Relaxed structures: P63/mmc Zr(0001) on I4/mcm Zr2Ni(101)

12 cells of Zr(0001) on 4 of Zr2Ni(101), with [11-20] along [010]; the film is strained by −0.3% and −1.2% in the plane and +0.5% along its normal. The learned potential PET-MAD placed the film on the substrate, for up to three pairs of terminations. DFT then relaxed up to 6 Å on each side of the interface, with the rest of the substrate held and the rest of the film rigid, and the same atoms of each slab alone.

The interface (Ni24Zr108), relaxed in r2SCAN+rVV10:
132
Lattice="-3.9563 5.0951 0 -13.1236 -10.1902 0 0 0 36" pbc="T T F"
Zr -13.728 -5.326 6.515
Zr -8.469 -5.326 6.515
Zr -7.166 -0.231 6.515
Zr -1.907 -0.231 6.515
Ni -16.413 -4.69 6.834
Ni -11.154 -4.69 6.834
Ni -9.851 0.405 6.834
Ni -4.593 0.405 6.834
Zr -11.188 -7.354 7.123
Zr -9.886 -2.259 7.123
Zr -4.627 -2.259 7.123
Zr -3.324 2.836 7.123
Zr -13.899 -8.035 8.416
Zr -12.596 -2.94 8.416
Zr -7.337 -2.94 8.416
Zr -6.034 2.155 8.416
Ni -12.597 -5.694 8.746
Ni -7.338 -5.694 8.746
Ni -6.035 -0.599 8.746
Ni -0.776 -0.599 8.746
Zr -15.19 -4.949 9.087
Zr -9.931 -4.949 9.087
Zr -8.629 0.146 9.087
Zr -3.369 0.146 9.087
Zr -11.206 -7.37 10.439
Zr -9.903 -2.275 10.439
Zr -4.644 -2.275 10.439
Zr -3.341 2.82 10.439
Ni -13.845 -6.664 10.812
Ni -8.586 -6.664 10.812
Ni -7.283 -1.569 10.812
Ni -2.024 -1.569 10.812
Zr -12.505 -4.294 11.154
Zr -7.246 -4.294 11.154
Zr -5.943 0.801 11.154
Zr -0.684 0.801 11.154
Zr -15.155 -4.951 12.451
Zr -9.886 -4.945 12.465
Zr -8.598 0.188 12.485
Zr -3.35 0.175 12.467
Ni -13.788 -2.58 12.824
Ni -8.554 -2.535 12.846
Ni -2 2.545 12.84
Ni -3.311 -2.522 12.863
Zr -12.459 -7.016 13.161
Zr -11.161 -1.829 13.189
Zr -5.938 -1.819 13.204
Zr -4.639 3.279 13.195
Zr -13.733 -9.395 14.506
Zr -12.403 -4.344 14.454
Zr -7.217 -4.255 14.519
Zr -5.926 0.828 14.507
Ni -9.87 -3.569 14.81
Ni -3.347 1.59 14.828
Ni -14.988 -3.619 14.86
Ni -4.634 -3.45 14.899
Zr -9.703 -6.359 15.195
Zr -15.043 -6.305 15.219
Zr -8.611 -1.085 15.233
Zr -3.276 -1.103 15.245
Zr -12.359 -7.212 16.512
Zr -11.231 -1.864 16.556
Zr -4.612 3.413 16.626
Zr -5.954 -1.805 16.736
Ni -11.037 -4.826 16.872
Ni -4.66 0.694 16.939
Ni -16.138 -4.635 17.01
Ni -5.936 -4.403 16.988
Zr -8.677 -3.66 17.03
Zr -1.991 1.319 16.996
Zr -13.553 -4.137 17.14
Zr -7.292 1.3 17.111
Zr -9.269 -6.249 18.821
Zr -9.331 -1.032 18.846
Zr -3.364 -0.513 18.84
Zr -15.311 -6.772 18.978
Zr -13.442 -9.673 19.285
Zr -11.045 -3.605 19.266
Zr -12.34 -6.508 19.351
Zr -5.116 2.285 19.385
Zr -7.51 -3.699 19.479
Zr -4.555 -3.159 19.545
Zr -6.392 -0.55 19.473
Zr -14.328 -3.898 19.727
Zr -10.603 -5.777 21.718
Zr -2.08 1.193 21.723
Zr -7.399 -5.493 21.76
Zr -3.059 -1.864 21.812
Zr -3.897 3.73 21.829
Zr -13.903 -6.133 21.921
Zr -9.401 -2.838 21.85
Zr -8.262 0.131 21.882
Zr -5.075 0.605 21.912
Zr -12.031 -8.592 21.969
Zr -12.586 -3.195 21.971
Zr -6.283 -2.381 22.008
Zr -13.328 -9.829 24.454
Zr -15.306 -7.281 24.454
Zr -12.13 -6.857 24.454
Zr -8.953 -6.432 24.454
Zr -14.108 -4.309 24.454
Zr -10.931 -3.885 24.454
Zr -7.755 -3.46 24.454
Zr -4.579 -3.035 24.454
Zr -9.733 -0.912 24.454
Zr -6.557 -0.488 24.454
Zr -3.381 -0.063 24.454
Zr -5.359 2.484 24.454
Zr -11.858 -8.688 27.069
Zr -13.836 -6.14 27.069
Zr -10.66 -5.715 27.069
Zr -7.483 -5.291 27.069
Zr -12.638 -3.168 27.069
Zr -9.461 -2.743 27.069
Zr -6.285 -2.319 27.069
Zr -3.109 -1.894 27.069
Zr -8.263 0.229 27.069
Zr -5.087 0.653 27.069
Zr -1.911 1.078 27.069
Zr -3.889 3.625 27.069
Zr -13.339 -9.832 29.507
Zr -15.318 -7.285 29.507
Zr -12.141 -6.86 29.507
Zr -8.965 -6.436 29.507
Zr -14.119 -4.313 29.507
Zr -10.943 -3.888 29.507
Zr -7.767 -3.464 29.507
Zr -4.59 -3.039 29.507
Zr -9.745 -0.916 29.507
Zr -6.568 -0.491 29.507
Zr -3.392 -0.067 29.507
Zr -5.37 2.481 29.507

The strained slab of P63/mmc Zr(0001) alone (Zr60), relaxed in r2SCAN+rVV10:
60
Lattice="-3.9563 5.0951 0 -13.1236 -10.1902 0 0 0 24" pbc="T T F"
Zr -13.326 -9.836 6.943
Zr -15.302 -7.29 6.944
Zr -12.13 -6.867 6.942
Zr -8.953 -6.438 6.944
Zr -14.108 -4.32 6.944
Zr -10.928 -3.893 6.944
Zr -7.756 -3.469 6.941
Zr -4.579 -3.042 6.943
Zr -9.735 -0.922 6.944
Zr -6.552 -0.498 6.945
Zr -3.38 -0.072 6.944
Zr -5.36 2.473 6.943
Zr -11.868 -8.703 9.362
Zr -13.845 -6.155 9.362
Zr -10.67 -5.73 9.362
Zr -7.493 -5.305 9.362
Zr -12.647 -3.182 9.364
Zr -9.47 -2.758 9.362
Zr -6.294 -2.334 9.36
Zr -3.119 -1.909 9.361
Zr -8.272 0.214 9.366
Zr -5.096 0.639 9.362
Zr -1.92 1.064 9.364
Zr -3.898 3.612 9.362
Zr -13.341 -9.85 12.004
Zr -15.319 -7.303 12.004
Zr -12.143 -6.878 12.004
Zr -8.966 -6.454 12.004
Zr -14.121 -4.331 12.004
Zr -10.944 -3.906 12.004
Zr -7.768 -3.481 12.004
Zr -4.592 -3.057 12.004
Zr -9.746 -0.934 12.004
Zr -6.57 -0.509 12.004
Zr -3.394 -0.085 12.004
Zr -5.372 2.463 12.004
Zr -11.871 -8.709 14.619
Zr -13.849 -6.161 14.619
Zr -10.673 -5.737 14.619
Zr -7.496 -5.312 14.619
Zr -12.651 -3.189 14.619
Zr -9.474 -2.765 14.619
Zr -6.298 -2.34 14.619
Zr -3.122 -1.916 14.619
Zr -8.276 0.207 14.619
Zr -5.1 0.632 14.619
Zr -1.924 1.057 14.619
Zr -3.902 3.604 14.619
Zr -13.352 -9.854 17.057
Zr -15.331 -7.306 17.057
Zr -12.154 -6.882 17.057
Zr -8.978 -6.457 17.057
Zr -14.132 -4.334 17.057
Zr -10.956 -3.909 17.057
Zr -7.78 -3.485 17.057
Zr -4.603 -3.06 17.057
Zr -9.758 -0.937 17.057
Zr -6.581 -0.513 17.057
Zr -3.405 -0.088 17.057
Zr -5.383 2.459 17.057
